Relaxed surfaces of BaTe3 (P-421m)

Miller indices refer to the conventional cell with roughly a = 8.1 Å, c = 4.5 Å. A slab's termination, or an adsorbate's site, needn't be the most stable one. Unless it was free, the lattice is the bulk crystal's, which may come from another functional.

A (101) slab (6 Ba and 18 Te atoms), relaxed in r2SCAN with the first 10 atoms held:
24
Lattice="7.9942 0 0 0 9.1549 0 0 0 27.0711" pbc="T T F"
Te 5.6 1.853 11.379
Te 1.603 1.179 11.796
Ba 0 4.349 12.562
Te 3.997 4.646 13.094
Te 6.391 7.535 13.358
Te 2.394 6.827 13.713
Te 0 0.561 13.977
Ba 3.997 0.858 14.51
Te 5.6 4.028 15.275
Te 1.603 3.354 15.692
Te 1.586 8.408 7.793
Ba 7.978 2.161 8.867
Te 4.04 2.486 9.189
Te 6.438 5.45 9.348
Te 2.328 4.617 9.647
Te 0.108 7.608 9.986
Ba 3.877 7.682 10.509
Ba 7.874 6.681 16.562
Te 4.105 6.754 17.085
Te 6.326 0.591 17.424
Te 2.441 8.912 17.723
Te 0.042 2.721 17.883
Ba 3.981 3.046 18.204
Te 5.583 5.954 19.278

A (101) slab (6 Ba and 18 Te atoms), relaxed in r2SCAN with the first 10 atoms held:
24
Lattice="7.9942 0 0 0 9.1549 0 0 0 27.133" pbc="T T F"
Te 6.391 7.535 11.441
Te 2.394 6.827 11.796
Te 0 0.561 12.06
Ba 3.997 0.858 12.593
Te 5.6 4.028 13.358
Te 1.603 3.354 13.775
Ba 0 6.523 14.54
Te 3.997 6.82 15.073
Te 6.391 0.555 15.337
Te 2.394 9.001 15.692
Te 1.105 6.097 7.742
Te 7.78 8.499 7.758
Ba 4.046 7.885 8.889
Te 1.299 0.956 9.42
Te 5.067 1.981 9.395
Ba 7.709 4.142 10.552
Te 3.948 4.485 11.1
Te 7.945 2.896 16.033
Ba 3.712 3.24 16.581
Te 1.07 5.401 17.738
Te 5.296 6.425 17.713
Ba 0.049 8.651 18.244
Te 5.102 1.284 19.391
Te 3.783 8.037 19.375

A (101) slab (10 Ba and 30 Te atoms), relaxed in r2SCAN with the first 16 atoms held:
40
Lattice="7.9942 0 0 0 9.1549 0 0 0 34.8629" pbc="T T F"
Te 2.394 6.827 13.713
Te 0 0.561 13.977
Ba 3.997 0.858 14.51
Te 5.6 4.028 15.275
Te 1.603 3.354 15.692
Ba 0 6.523 16.457
Te 3.997 6.82 16.99
Te 6.391 0.555 17.254
Te 2.394 9.001 17.609
Te 0 2.735 17.873
Ba 3.997 3.033 18.405
Te 5.6 6.202 19.171
Te 1.603 5.528 19.588
Ba 0 8.697 20.353
Te 3.997 8.995 20.886
Te 6.391 2.729 21.15
Te 1.639 8.405 7.787
Ba 0.045 2.144 8.889
Te 4.097 2.501 9.177
Te 6.468 5.453 9.316
Te 2.377 4.625 9.636
Te 0.143 7.609 9.968
Ba 3.911 7.693 10.506
Te 5.62 1.786 11.377
Te 1.662 1.228 11.835
Ba 7.982 4.422 12.498
Te 4.001 4.641 13.072
Te 6.385 7.534 13.326
Te 2.388 2.022 21.537
Te 0.004 4.915 21.791
Ba 3.985 5.134 22.365
Te 5.659 8.328 23.028
Te 1.622 7.77 23.486
Ba 7.908 1.863 24.356
Te 4.14 1.947 24.895
Te 6.374 4.931 25.227
Te 2.471 4.103 25.547
Te 0.1 7.055 25.686
Ba 4.042 7.412 25.974
Te 5.637 1.151 27.076
